Relaxed surfaces of CaV3O7 (Pnma)

Miller indices refer to the conventional cell with roughly a = 10.4 Å, b = 10.4 Å, c = 5.3 Å. A slab's termination, or an adsorbate's site, needn't be the most stable one. Unless it was free, the lattice is the bulk crystal's, which may come from another functional.

A (201) slab (8 Ca, 56 O and 24 V atoms), relaxed in r2SCAN+U with the first 40 atoms held:
88
Lattice="10.3444 0 0 0 14.8964 0 0 0 23.9531" pbc="T T F"
O 6.411 3.857 9.2
O 9.105 3.857 9.2
V 5.394 9.934 9.178
V 10.123 9.934 9.178
O 0.706 13.763 9.421
O 4.466 13.763 9.421
V 5.394 2.197 9.466
V 10.123 2.197 9.466
O 0.706 6.164 9.571
O 4.466 6.164 9.571
V 2.586 10.731 9.911
O 7.758 7.194 9.984
Ca 2.586 7.357 10.193
V 2.586 2.928 10.265
O 1.242 9.353 10.344
O 3.931 9.353 10.344
O 7.758 14.172 10.452
O 1.239 1.544 10.615
O 3.933 1.544 10.615
Ca 2.586 14.381 10.615
O 6.411 9.663 10.837
O 9.105 9.663 10.837
Ca 7.758 11.723 10.837
O 2.586 11.931 11.001
O 6.414 1.854 11.108
O 9.103 1.854 11.108
V 7.758 8.279 11.188
Ca 7.758 3.851 11.259
V 7.758 0.477 11.541
O 2.586 4.014 11.469
O 5.879 5.043 11.881
O 9.638 5.043 11.881
V 0.222 9.01 11.986
V 4.95 9.01 11.986
O 5.879 12.341 12.031
O 9.638 12.341 12.031
V 0.222 1.273 12.274
V 4.95 1.273 12.274
O 1.239 7.35 12.252
O 3.933 7.35 12.252
O 7.759 10.843 6.358
O 7.759 2.92 6.76
O 6.368 13.343 7.164
O 9.15 13.344 7.164
Ca 7.758 0.377 7.303
O 6.367 5.541 7.398
O 9.149 5.541 7.398
V 7.759 11.974 7.475
Ca 7.758 7.496 7.702
V 7.758 4.183 7.773
O 5.866 8.806 8.091
O 9.651 8.805 8.091
O 5.874 1.192 8.282
O 9.641 1.192 8.283
V 0.055 12.739 8.333
V 5.116 12.739 8.333
V 0.082 5.02 8.578
V 5.09 5.02 8.578
O 1.171 11.131 8.59
O 4.001 11.131 8.589
O 6.453 11.548 8.939
O 9.063 11.547 8.938
O 1.182 3.426 8.956
O 3.99 3.426 8.957
O 6.354 7.781 12.496
O 9.163 7.781 12.496
O 1.281 14.557 12.514
O 3.892 14.556 12.514
O 6.343 0.076 12.863
O 9.173 0.076 12.862
V 5.254 6.188 12.874
V 10.262 6.188 12.874
V 5.229 13.365 13.12
V 10.289 13.365 13.119
O 0.703 10.017 13.169
O 4.469 10.016 13.169
O 0.693 2.403 13.361
O 4.479 2.403 13.361
V 2.586 7.023 13.68
Ca 2.586 3.712 13.751
V 2.587 14.129 13.977
O 1.195 5.667 14.054
O 3.977 5.666 14.055
Ca 2.586 10.83 14.15
O 1.195 12.761 14.288
O 3.978 12.761 14.288
O 2.586 8.287 14.693
O 2.587 0.364 15.093

A (201) slab with OH added as an adsorbate (8 Ca, 1 H, 57 O and 24 V atoms, net moment 1 μB), relaxed in r2SCAN+U with the first 24 atoms held:
90
Lattice="10.3444 0 0 0 14.8964 0 0 0 23.9531" pbc="T T F"
O 7.759 10.843 6.359
O 7.759 2.92 6.761
O 6.368 13.343 7.165
O 9.15 13.344 7.165
Ca 7.758 0.377 7.304
O 6.367 5.541 7.399
O 9.149 5.541 7.399
V 7.759 11.974 7.476
Ca 7.758 7.496 7.702
V 7.758 4.183 7.773
O 5.866 8.806 8.092
O 9.651 8.805 8.092
O 5.874 1.192 8.283
O 9.641 1.192 8.283
V 0.055 12.739 8.333
V 5.116 12.739 8.333
V 0.082 5.02 8.579
V 5.09 5.02 8.579
O 1.171 11.131 8.59
O 4.001 11.131 8.59
O 6.453 11.548 8.939
O 9.063 11.547 8.939
O 1.182 3.426 8.957
O 3.99 3.426 8.958
V 5.398 9.921 9.182
V 10.113 9.922 9.184
O 6.451 3.857 9.258
O 9.068 3.855 9.258
O 0.814 13.805 9.313
O 0.821 6.228 9.394
O 4.34 6.227 9.385
O 4.431 13.804 9.361
V 5.396 2.199 9.476
V 10.124 2.197 9.477
V 2.583 10.747 9.864
O 7.746 7.098 10.03
V 2.586 2.985 10.214
Ca 2.581 7.353 10.226
O 1.24 9.327 10.307
O 3.922 9.322 10.299
O 7.758 14.184 10.496
O 1.25 1.58 10.599
O 3.929 1.576 10.611
Ca 2.621 14.371 10.585
O 9.074 9.577 10.846
O 6.425 9.59 10.855
Ca 7.736 11.691 10.918
O 2.58 11.878 11.037
O 6.41 1.866 11.136
O 9.106 1.862 11.145
Ca 7.756 3.861 11.195
V 7.749 8.169 11.272
O 2.584 4.085 11.433
V 7.763 0.458 11.626
V 0.2 8.955 11.949
V 4.95 8.955 11.948
O 5.984 4.941 12.102
O 9.531 4.934 12.097
O 1.278 7.323 12.141
O 3.881 7.317 12.14
O 5.825 12.341 12.126
O 9.574 12.302 12.085
V 0.246 1.276 12.279
V 4.927 1.293 12.293
O 6.328 7.721 12.538
O 9.172 7.713 12.533
O 1.287 14.535 12.472
O 3.978 14.533 12.586
O 6.316 0.103 12.893
O 9.194 0.082 12.91
V 5.216 6.165 12.882
V 10.292 6.162 12.877
O 0.653 9.982 13.119
O 4.479 9.979 13.112
V 10.28 13.353 13.123
V 5.379 13.35 13.307
O 0.748 2.382 13.372
O 4.428 2.408 13.377
V 2.58 7.059 13.622
Ca 2.581 3.742 13.728
V 2.587 14.106 13.94
Ca 2.563 10.819 14.022
O 1.217 5.71 14.063
O 3.945 5.713 14.068
O 3.921 12.703 14.152
O 1.176 12.746 14.271
O 2.575 8.34 14.606
O 6.596 13.058 14.598
O 2.624 0.298 15.099
H 6.758 13.778 15.216

A (201) slab with OH added as an adsorbate (8 Ca, 1 H, 57 O and 24 V atoms, net moment 1 μB), relaxed in r2SCAN+U with the first 24 atoms held:
90
Lattice="10.3444 0 0 0 14.8964 0 0 0 23.9531" pbc="T T F"
O 7.759 10.843 6.359
O 7.759 2.92 6.761
O 6.368 13.343 7.165
O 9.15 13.344 7.165
Ca 7.758 0.377 7.304
O 6.367 5.541 7.399
O 9.149 5.541 7.399
V 7.759 11.974 7.476
Ca 7.758 7.496 7.702
V 7.758 4.183 7.773
O 5.866 8.806 8.092
O 9.651 8.805 8.092
O 5.874 1.192 8.283
O 9.641 1.192 8.283
V 0.055 12.739 8.333
V 5.116 12.739 8.333
V 0.082 5.02 8.579
V 5.09 5.02 8.579
O 1.171 11.131 8.59
O 4.001 11.131 8.59
O 6.453 11.548 8.939
O 9.063 11.547 8.939
O 1.182 3.426 8.957
O 3.99 3.426 8.958
V 5.398 9.921 9.183
V 10.113 9.922 9.184
O 6.45 3.855 9.257
O 9.068 3.854 9.258
O 0.817 13.806 9.311
O 0.821 6.228 9.394
O 4.339 6.228 9.383
O 4.441 13.805 9.365
V 5.396 2.196 9.478
V 10.125 2.196 9.477
V 2.582 10.746 9.864
O 7.748 7.096 10.028
V 2.586 2.986 10.213
Ca 2.581 7.353 10.224
O 1.241 9.326 10.306
O 3.922 9.322 10.3
O 7.759 14.18 10.494
O 1.25 1.581 10.6
O 3.924 1.576 10.605
Ca 2.625 14.371 10.582
O 9.075 9.575 10.846
O 6.425 9.588 10.855
Ca 7.733 11.696 10.918
O 2.577 11.877 11.039
O 6.421 1.867 11.137
O 9.11 1.861 11.146
Ca 7.757 3.861 11.194
V 7.751 8.166 11.271
O 2.585 4.085 11.432
V 7.771 0.457 11.621
V 0.202 8.952 11.948
V 4.952 8.951 11.948
O 5.984 4.937 12.098
O 9.533 4.93 12.099
O 1.279 7.319 12.14
O 3.882 7.314 12.138
O 5.789 12.34 12.089
O 9.576 12.301 12.08
V 0.25 1.277 12.28
V 4.929 1.295 12.282
O 6.33 7.716 12.535
O 9.173 7.71 12.531
O 1.287 14.534 12.468
O 3.977 14.542 12.573
O 6.316 0.103 12.879
O 9.196 0.081 12.91
V 5.216 6.161 12.878
V 10.293 6.159 12.878
O 0.656 9.977 13.119
O 4.487 9.973 13.116
V 10.284 13.35 13.119
V 5.38 13.344 13.286
O 0.754 2.382 13.373
O 4.435 2.409 13.373
V 2.581 7.054 13.62
Ca 2.589 3.739 13.727
V 2.592 14.107 13.932
Ca 2.568 10.812 14.015
O 1.218 5.707 14.065
O 3.948 5.71 14.067
O 3.932 12.705 14.142
O 1.186 12.743 14.261
O 6.633 13.041 14.54
O 2.577 8.337 14.603
O 2.625 0.299 15.089
H 6.89 13.792 15.086

A (201) slab with O added as an adsorbate (8 Ca, 57 O and 24 V atoms), relaxed in r2SCAN+U with the first 24 atoms held:
89
Lattice="10.3444 0 0 0 14.8964 0 0 0 23.9531" pbc="T T F"
O 7.759 10.843 6.359
O 7.759 2.92 6.761
O 6.368 13.343 7.165
O 9.15 13.344 7.165
Ca 7.758 0.377 7.304
O 6.367 5.541 7.399
O 9.149 5.541 7.399
V 7.759 11.974 7.476
Ca 7.758 7.496 7.702
V 7.758 4.183 7.773
O 5.866 8.806 8.092
O 9.651 8.805 8.092
O 5.874 1.192 8.283
O 9.641 1.192 8.283
V 0.055 12.739 8.333
V 5.116 12.739 8.333
V 0.082 5.02 8.579
V 5.09 5.02 8.579
O 1.171 11.131 8.59
O 4.001 11.131 8.59
O 6.453 11.548 8.939
O 9.063 11.547 8.939
O 1.182 3.426 8.957
O 3.99 3.426 8.958
V 5.397 9.921 9.182
V 10.112 9.922 9.186
O 6.449 3.855 9.257
O 9.066 3.857 9.258
O 0.813 13.808 9.31
O 0.824 6.229 9.391
O 4.337 6.224 9.388
O 4.464 13.792 9.395
V 5.394 2.195 9.479
V 10.123 2.198 9.475
V 2.582 10.753 9.863
O 7.724 7.106 10.04
V 2.587 2.985 10.215
Ca 2.579 7.357 10.227
O 1.235 9.335 10.321
O 3.917 9.323 10.298
O 7.754 14.188 10.463
O 1.248 1.583 10.597
O 3.925 1.572 10.609
Ca 2.621 14.382 10.574
O 9.069 9.569 10.848
O 6.407 9.592 10.86
Ca 7.76 11.696 10.908
O 2.596 11.901 11.018
O 6.413 1.867 11.138
O 9.104 1.867 11.141
Ca 7.749 3.856 11.195
V 7.731 8.177 11.281
O 2.588 4.08 11.438
V 7.769 0.452 11.606
V 0.189 8.952 11.957
V 4.925 8.982 11.96
O 9.655 12.296 12.007
O 9.529 4.936 12.078
O 5.994 4.97 12.1
O 1.269 7.321 12.145
O 3.871 7.333 12.15
V 0.241 1.284 12.272
V 4.938 1.274 12.29
O 6.13 12.26 12.353
O 9.162 7.709 12.536
O 1.292 14.551 12.467
O 6.308 7.752 12.561
O 3.92 14.522 12.579
O 6.366 0.11 12.89
O 9.207 0.055 12.879
V 5.212 6.18 12.884
V 10.282 6.156 12.874
O 0.632 9.966 13.148
O 4.392 10.012 13.1
V 10.306 13.341 13.078
V 5.353 13.394 13.244
O 0.727 2.4 13.361
O 4.439 2.396 13.368
V 2.568 7.047 13.625
Ca 2.584 3.72 13.733
V 2.545 14.164 13.97
O 1.214 5.697 14.055
O 3.934 5.709 14.059
Ca 2.506 10.708 14.152
O 1.22 12.734 14.234
O 3.861 12.695 14.447
O 2.552 8.312 14.641
O 5.136 13.123 15.047
O 2.476 0.402 15.073

A (201) slab with O2H added as an adsorbate (8 Ca, 1 H, 58 O and 24 V atoms, net moment 1 μB), relaxed in r2SCAN+U with the first 24 atoms held:
91
Lattice="10.3444 0 0 0 14.8964 0 0 0 23.9531" pbc="T T F"
O 7.759 10.843 6.359
O 7.759 2.92 6.761
O 6.368 13.343 7.165
O 9.15 13.344 7.165
Ca 7.758 0.377 7.304
O 6.367 5.541 7.399
O 9.149 5.541 7.399
V 7.759 11.974 7.476
Ca 7.758 7.496 7.702
V 7.758 4.183 7.773
O 5.866 8.806 8.092
O 9.651 8.805 8.092
O 5.874 1.192 8.283
O 9.641 1.192 8.283
V 0.055 12.739 8.333
V 5.116 12.739 8.333
V 0.082 5.02 8.579
V 5.09 5.02 8.579
O 1.171 11.131 8.59
O 4.001 11.131 8.59
O 6.453 11.548 8.939
O 9.063 11.547 8.939
O 1.182 3.426 8.957
O 3.99 3.426 8.958
V 5.4 9.922 9.184
V 10.115 9.922 9.182
O 6.45 3.857 9.258
O 9.067 3.854 9.259
O 4.414 13.808 9.345
O 0.826 6.228 9.39
O 4.343 6.228 9.387
O 0.759 13.785 9.372
V 5.396 2.195 9.479
V 10.126 2.195 9.478
V 2.584 10.746 9.86
O 7.756 7.122 10.038
V 2.587 2.981 10.212
Ca 2.585 7.35 10.228
O 1.245 9.322 10.298
O 3.926 9.323 10.3
O 7.785 14.175 10.507
O 1.255 1.568 10.592
O 3.924 1.57 10.603
Ca 2.612 14.366 10.592
O 6.426 9.604 10.862
O 9.088 9.6 10.853
Ca 7.728 11.716 10.917
O 2.567 11.887 11.022
O 6.422 1.867 11.135
O 9.114 1.864 11.15
Ca 7.759 3.859 11.199
V 7.757 8.191 11.282
O 2.587 4.08 11.431
V 7.768 0.456 11.635
V 0.217 8.97 11.948
V 4.949 8.965 11.953
O 5.993 4.959 12.095
O 9.525 4.957 12.097
O 1.282 7.33 12.145
O 3.887 7.324 12.144
O 5.814 12.365 12.103
V 0.255 1.27 12.275
V 4.93 1.29 12.281
O 6.334 7.74 12.548
O 9.182 7.741 12.547
O 9.221 12.253 12.531
O 1.249 14.492 12.468
O 3.964 14.536 12.581
O 6.31 0.103 12.865
O 9.192 0.11 12.93
V 5.226 6.176 12.886
V 10.292 6.176 12.884
O 0.698 10.015 13.093
O 4.464 9.985 13.117
V 10.217 13.371 13.233
V 5.345 13.342 13.309
O 0.773 2.38 13.354
O 4.439 2.412 13.366
V 2.585 7.061 13.626
Ca 2.599 3.737 13.732
V 2.561 14.119 13.934
O 1.223 5.714 14.062
O 3.952 5.719 14.068
Ca 2.572 10.808 14.095
O 3.897 12.716 14.176
O 1.147 12.769 14.326
H 7.258 11.565 14.425
O 2.574 8.338 14.619
O 6.664 13.343 14.583
O 6.466 11.941 14.846
O 2.588 0.342 15.058

A (201) slab with O2H added as an adsorbate (8 Ca, 1 H, 58 O and 24 V atoms, net moment 1 μB), relaxed in r2SCAN+U with the first 24 atoms held:
91
Lattice="10.3444 0 0 0 14.8964 0 0 0 23.9531" pbc="T T F"
O 7.759 10.843 6.359
O 7.759 2.92 6.761
O 6.368 13.343 7.165
O 9.15 13.344 7.165
Ca 7.758 0.377 7.304
O 6.367 5.541 7.399
O 9.149 5.541 7.399
V 7.759 11.974 7.476
Ca 7.758 7.496 7.702
V 7.758 4.183 7.773
O 5.866 8.806 8.092
O 9.651 8.805 8.092
O 5.874 1.192 8.283
O 9.641 1.192 8.283
V 0.055 12.739 8.333
V 5.116 12.739 8.333
V 0.082 5.02 8.579
V 5.09 5.02 8.579
O 1.171 11.131 8.59
O 4.001 11.131 8.59
O 6.453 11.548 8.939
O 9.063 11.547 8.939
O 1.182 3.426 8.957
O 3.99 3.426 8.958
V 5.397 9.921 9.182
V 10.112 9.922 9.185
O 6.449 3.853 9.258
O 9.067 3.855 9.257
O 0.834 13.813 9.288
O 0.82 6.228 9.394
O 4.335 6.226 9.382
O 4.448 13.797 9.379
V 5.394 2.196 9.477
V 10.127 2.197 9.473
V 2.583 10.748 9.863
O 7.736 7.099 10.031
V 2.587 2.983 10.215
Ca 2.578 7.355 10.225
O 1.237 9.329 10.311
O 3.919 9.32 10.295
O 7.757 14.188 10.462
O 1.252 1.576 10.599
O 3.928 1.575 10.614
Ca 2.619 14.364 10.592
O 9.069 9.575 10.846
O 6.418 9.594 10.858
Ca 7.751 11.693 10.913
O 2.591 11.885 11.028
O 6.42 1.864 11.136
O 9.109 1.865 11.136
Ca 7.756 3.867 11.193
V 7.741 8.17 11.273
O 2.587 4.078 11.437
V 7.765 0.463 11.589
V 0.194 8.952 11.949
V 4.94 8.96 11.949
O 9.659 12.331 11.982
O 5.985 4.946 12.097
O 9.536 4.929 12.09
O 1.274 7.32 12.141
O 3.877 7.317 12.139
O 5.924 12.338 12.211
V 0.248 1.278 12.274
V 4.934 1.287 12.29
O 6.321 7.727 12.542
O 9.166 7.707 12.529
O 1.257 14.517 12.478
O 3.962 14.546 12.587
O 6.346 0.084 12.886
O 9.173 0.105 12.908
V 5.214 6.167 12.88
V 10.289 6.158 12.876
O 0.636 9.977 13.125
O 4.448 9.983 13.104
V 10.236 13.342 13.124
V 5.352 13.357 13.333
O 0.756 2.384 13.361
O 4.443 2.406 13.371
V 2.576 7.053 13.621
Ca 2.59 3.737 13.736
V 2.561 14.099 13.939
O 1.216 5.702 14.06
O 3.945 5.71 14.065
Ca 2.536 10.797 14.057
O 1.178 12.734 14.25
O 3.93 12.693 14.163
H 7.8 14.325 14.244
O 2.565 8.332 14.609
O 7.801 13.402 14.561
O 6.407 13.176 14.817
O 2.563 0.306 15.08

A (201) slab with OH added as an adsorbate (8 Ca, 1 H, 57 O and 24 V atoms, net moment 1 μB), relaxed in r2SCAN+U with the first 24 atoms held:
90
Lattice="10.3444 0 0 0 14.8964 0 0 0 23.9531" pbc="T T F"
O 7.759 10.843 6.359
O 7.759 2.92 6.761
O 6.368 13.343 7.165
O 9.15 13.344 7.165
Ca 7.758 0.377 7.304
O 6.367 5.541 7.399
O 9.149 5.541 7.399
V 7.759 11.974 7.476
Ca 7.758 7.496 7.702
V 7.758 4.183 7.773
O 5.866 8.806 8.092
O 9.651 8.805 8.092
O 5.874 1.192 8.283
O 9.641 1.192 8.283
V 0.055 12.739 8.333
V 5.116 12.739 8.333
V 0.082 5.02 8.579
V 5.09 5.02 8.579
O 1.171 11.131 8.59
O 4.001 11.131 8.59
O 6.453 11.548 8.939
O 9.063 11.547 8.939
O 1.182 3.426 8.957
O 3.99 3.426 8.958
V 5.402 9.92 9.184
V 10.122 9.919 9.181
O 6.449 3.859 9.269
O 9.059 3.861 9.271
O 4.415 13.807 9.349
O 0.868 6.222 9.362
O 4.357 6.235 9.385
O 0.748 13.806 9.355
V 5.393 2.196 9.479
V 10.113 2.2 9.481
V 2.587 10.74 9.863
O 7.783 7.1 10.028
V 2.58 2.987 10.209
Ca 2.623 7.321 10.291
O 1.255 9.312 10.299
O 3.931 9.317 10.315
O 7.753 14.195 10.507
Ca 2.582 14.393 10.539
O 1.238 1.583 10.6
O 3.921 1.581 10.597
O 6.441 9.585 10.841
O 9.102 9.586 10.849
Ca 7.76 11.699 10.905
O 2.585 11.883 11.024
O 6.407 1.872 11.157
O 9.09 1.87 11.154
Ca 7.729 3.874 11.216
V 7.778 8.186 11.257
O 2.562 4.093 11.418
V 7.753 0.454 11.652
V 0.233 8.965 11.953
V 4.96 8.975 11.96
O 5.799 4.994 12.053
O 9.506 4.967 12.085
O 1.293 7.321 12.159
O 5.975 12.287 12.163
O 9.541 12.278 12.171
V 0.232 1.277 12.28
V 4.923 1.276 12.279
O 3.97 7.333 12.267
O 6.332 7.735 12.494
O 9.183 7.748 12.547
O 1.269 14.529 12.463
O 3.895 14.525 12.46
O 6.315 0.083 12.927
O 9.191 0.076 12.923
V 10.279 6.172 12.892
V 5.386 6.173 13.081
O 0.72 9.985 13.118
O 4.5 10 13.135
V 5.228 13.36 13.146
V 10.287 13.356 13.149
O 0.729 2.39 13.364
O 4.42 2.392 13.359
V 2.588 7.05 13.641
Ca 2.573 3.735 13.705
V 2.584 14.125 13.929
O 3.9 5.663 13.977
O 1.191 5.711 14.078
Ca 2.601 10.814 14.091
O 1.206 12.756 14.285
O 3.969 12.761 14.288
O 6.581 5.974 14.406
O 2.622 8.322 14.649
O 2.583 0.367 15.034
H 6.773 6.745 14.952

A (201) slab with OH added as an adsorbate (8 Ca, 1 H, 57 O and 24 V atoms, net moment 1 μB), relaxed in r2SCAN+U with the first 24 atoms held:
90
Lattice="10.3444 0 0 0 14.8964 0 0 0 23.9531" pbc="T T F"
O 7.759 10.843 6.359
O 7.759 2.92 6.761
O 6.368 13.343 7.165
O 9.15 13.344 7.165
Ca 7.758 0.377 7.304
O 6.367 5.541 7.399
O 9.149 5.541 7.399
V 7.759 11.974 7.476
Ca 7.758 7.496 7.702
V 7.758 4.183 7.773
O 5.866 8.806 8.092
O 9.651 8.805 8.092
O 5.874 1.192 8.283
O 9.641 1.192 8.283
V 0.055 12.739 8.333
V 5.116 12.739 8.333
V 0.082 5.02 8.579
V 5.09 5.02 8.579
O 1.171 11.131 8.59
O 4.001 11.131 8.59
O 6.453 11.548 8.939
O 9.063 11.547 8.939
O 1.182 3.426 8.957
O 3.99 3.426 8.958
V 5.403 9.921 9.184
V 10.123 9.919 9.181
O 6.449 3.859 9.269
O 9.059 3.861 9.271
O 4.415 13.806 9.349
O 0.872 6.222 9.359
O 4.36 6.234 9.388
O 0.746 13.805 9.357
V 5.393 2.196 9.479
V 10.112 2.2 9.481
V 2.588 10.741 9.863
O 7.785 7.099 10.027
V 2.58 2.986 10.208
Ca 2.625 7.322 10.288
O 1.256 9.312 10.3
O 3.931 9.317 10.317
O 7.752 14.195 10.506
Ca 2.581 14.392 10.539
O 1.237 1.583 10.6
O 3.921 1.58 10.596
O 6.442 9.586 10.839
O 9.104 9.586 10.851
Ca 7.76 11.7 10.904
O 2.586 11.882 11.025
O 6.407 1.873 11.157
O 9.088 1.869 11.154
Ca 7.727 3.879 11.219
V 7.779 8.185 11.254
O 2.562 4.09 11.419
V 7.752 0.454 11.65
V 0.235 8.963 11.953
V 4.963 8.975 11.96
O 5.798 4.989 12.06
O 9.514 4.964 12.077
O 1.298 7.319 12.158
O 5.976 12.286 12.164
O 9.54 12.275 12.173
V 0.23 1.275 12.278
V 4.922 1.275 12.279
O 3.974 7.33 12.268
O 6.334 7.734 12.491
O 9.186 7.744 12.544
O 1.268 14.528 12.463
O 3.895 14.524 12.459
O 6.314 0.082 12.926
O 9.19 0.074 12.921
V 10.284 6.169 12.887
V 5.381 6.172 13.083
O 0.723 9.982 13.119
O 4.501 9.996 13.138
V 5.228 13.359 13.146
V 10.287 13.355 13.149
O 0.725 2.388 13.364
O 4.418 2.389 13.359
V 2.59 7.045 13.641
Ca 2.57 3.728 13.706
V 2.584 14.126 13.928
O 3.901 5.655 13.977
O 1.193 5.706 14.075
Ca 2.603 10.815 14.092
O 1.207 12.756 14.284
O 3.969 12.762 14.288
O 6.58 6.009 14.409
O 2.62 8.316 14.649
H 6.855 6.826 14.838
O 2.582 0.37 15.031

A (201) slab with O added as an adsorbate (8 Ca, 57 O and 24 V atoms, net moment 2 μB), relaxed in r2SCAN+U with the first 24 atoms held:
89
Lattice="10.3444 0 0 0 14.8964 0 0 0 23.9531" pbc="T T F"
O 7.759 10.843 6.359
O 7.759 2.92 6.761
O 6.368 13.343 7.165
O 9.15 13.344 7.165
Ca 7.758 0.377 7.304
O 6.367 5.541 7.399
O 9.149 5.541 7.399
V 7.759 11.974 7.476
Ca 7.758 7.496 7.702
V 7.758 4.183 7.773
O 5.866 8.806 8.092
O 9.651 8.805 8.092
O 5.874 1.192 8.283
O 9.641 1.192 8.283
V 0.055 12.739 8.333
V 5.116 12.739 8.333
V 0.082 5.02 8.579
V 5.09 5.02 8.579
O 1.171 11.131 8.59
O 4.001 11.131 8.59
O 6.453 11.548 8.939
O 9.063 11.547 8.939
O 1.182 3.426 8.957
O 3.99 3.426 8.958
V 5.397 9.919 9.183
V 10.114 9.921 9.183
O 9.059 3.847 9.253
O 6.456 3.862 9.273
O 4.315 6.239 9.342
O 0.86 6.253 9.315
O 0.759 13.805 9.349
O 4.418 13.801 9.356
V 5.403 2.202 9.48
V 10.119 2.2 9.477
V 2.585 10.744 9.866
O 7.72 7.106 10.026
V 2.588 2.99 10.21
Ca 2.58 7.338 10.236
O 1.243 9.325 10.305
O 3.921 9.316 10.307
O 7.746 14.189 10.5
Ca 2.586 14.406 10.535
O 1.245 1.586 10.602
O 3.931 1.584 10.598
O 6.411 9.581 10.857
O 9.086 9.575 10.851
Ca 7.753 11.698 10.907
O 2.585 11.87 11.048
O 9.094 1.863 11.147
O 6.42 1.874 11.157
Ca 7.802 3.887 11.221
V 7.753 8.185 11.258
O 2.604 4.085 11.429
V 7.75 0.453 11.642
O 9.722 4.969 11.867
V 0.237 8.943 11.95
O 5.895 4.967 12.012
V 4.942 8.942 11.956
O 3.922 7.259 12.142
O 9.556 12.285 12.141
O 1.378 7.412 12.215
O 5.966 12.273 12.174
V 0.23 1.278 12.273
V 4.933 1.284 12.278
O 9.215 7.684 12.455
O 1.266 14.532 12.453
O 3.895 14.537 12.457
O 6.358 7.752 12.577
O 6.315 0.077 12.919
O 9.186 0.078 12.917
V 5.291 6.186 12.895
V 9.926 6.043 13.107
O 4.424 9.941 13.126
O 0.659 9.969 13.138
V 5.222 13.362 13.143
V 10.277 13.365 13.135
O 0.714 2.39 13.365
O 4.438 2.401 13.362
V 2.498 6.909 13.548
Ca 2.563 3.7 13.711
V 2.578 14.148 13.922
O 1.232 5.678 13.997
O 3.867 5.715 14.016
Ca 2.552 10.869 14.014
O 8.797 5.677 14.182
O 1.197 12.777 14.28
O 3.951 12.769 14.275
O 2.53 8.157 14.561
O 2.58 0.399 15.017

A (201) slab with O added as an adsorbate (8 Ca, 57 O and 24 V atoms), relaxed in r2SCAN+U with the first 24 atoms held:
89
Lattice="10.3444 0 0 0 14.8964 0 0 0 23.9531" pbc="T T F"
O 7.759 10.843 6.359
O 7.759 2.92 6.761
O 6.368 13.343 7.165
O 9.15 13.344 7.165
Ca 7.758 0.377 7.304
O 6.367 5.541 7.399
O 9.149 5.541 7.399
V 7.759 11.974 7.476
Ca 7.758 7.496 7.702
V 7.758 4.183 7.773
O 5.866 8.806 8.092
O 9.651 8.805 8.092
O 5.874 1.192 8.283
O 9.641 1.192 8.283
V 0.055 12.739 8.333
V 5.116 12.739 8.333
V 0.082 5.02 8.579
V 5.09 5.02 8.579
O 1.171 11.131 8.59
O 4.001 11.131 8.59
O 6.453 11.548 8.939
O 9.063 11.547 8.939
O 1.182 3.426 8.957
O 3.99 3.426 8.958
O 9.055 3.844 9.249
O 0.908 6.271 9.241
V 5.397 9.918 9.182
V 10.106 9.931 9.172
O 6.456 3.866 9.275
O 0.76 13.802 9.347
O 4.411 13.8 9.349
O 4.35 6.245 9.367
V 5.407 2.202 9.485
V 10.116 2.199 9.481
V 2.594 10.753 9.859
O 7.724 7.1 10.032
V 2.591 2.991 10.209
Ca 2.601 7.311 10.244
O 1.211 9.342 10.338
O 3.909 9.312 10.293
O 7.741 14.194 10.504
Ca 2.588 14.422 10.541
O 1.245 1.585 10.602
O 3.931 1.582 10.598
O 9.112 9.546 10.848
O 6.421 9.583 10.847
Ca 7.742 11.724 10.905
O 2.597 11.889 11.02
O 6.415 1.876 11.167
O 9.097 1.865 11.156
Ca 7.813 3.913 11.248
V 7.734 8.176 11.265
O 2.615 4.103 11.409
V 7.747 0.456 11.651
O 9.768 5.035 11.763
V 0.242 8.884 11.91
V 4.941 8.943 11.95
O 5.934 4.964 12.054
O 9.562 12.271 12.109
O 3.909 7.283 12.154
O 1.325 7.524 12.184
O 5.962 12.277 12.162
V 0.235 1.271 12.279
V 4.922 1.283 12.287
O 9.206 7.732 12.489
O 1.267 14.516 12.457
O 3.89 14.525 12.47
O 6.346 7.751 12.552
O 6.31 0.074 12.925
O 9.19 0.062 12.914
V 5.252 6.163 12.933
V 9.938 6.025 13.08
O 0.618 9.951 13.055
O 4.432 9.967 13.101
V 10.281 13.342 13.12
V 5.216 13.352 13.147
O 0.733 2.386 13.36
O 4.398 2.391 13.363
V 2.554 7.045 13.613
Ca 2.55 3.779 13.704
O 1.217 5.708 13.909
V 2.572 14.093 13.923
O 8.788 5.574 14.099
O 3.932 5.727 14.089
Ca 2.562 10.784 14.097
O 1.187 12.714 14.255
O 3.953 12.725 14.27
O 2.526 8.331 14.611
O 2.562 0.309 15.051
